Relaxed structures from a DFT study of the gas-phase abstraction Ir(EtCp)(chd) + OH → Ir(cyclo[C(CH2CH2)CHCHCHCH])(chd) + H2O; chd: 1,3-cyclohexadiene

They can include metastable forms and fragments. Learned potentials proposed many of the starting structures.

The reactants' complex (13 C, 18 H, 1 Ir and 1 O atoms, doublet), relaxed in ωB97X-D3(BJ):
33
pbc="F F F"
Ir 0.173 0.569 -0.235
C -0.728 -2.132 2.466
H -0.736 -3.211 2.69
H -1.291 -1.624 3.264
H -1.265 -1.947 1.524
C 0.706 -1.608 2.382
H 1.287 -2.215 1.669
H 1.209 -1.722 3.36
C 0.796 -0.165 1.955
C 1.893 0.41 1.225
H 2.793 -0.122 0.916
C 1.613 1.794 1.017
H 2.258 2.52 0.524
C 0.342 2.065 1.624
H -0.145 3.039 1.647
C -0.08 0.899 2.327
H -1.042 0.775 2.82
C 1.28 -0.21 -1.881
H 2.312 -0.551 -1.762
C 0.972 1.162 -2.117
H 1.756 1.92 -2.197
C -0.438 1.463 -2.053
H -0.696 2.528 -2.046
C -1.434 0.556 -2.762
H -1.409 0.765 -3.846
H -2.446 0.806 -2.412
C -1.123 -0.921 -2.463
H -1.952 -1.371 -1.9
H -0.992 -1.505 -3.39
C 0.127 -1.033 -1.608
H 0.338 -2.034 -1.215
O -1.794 0.136 0.259
H -2.282 0.965 0.218
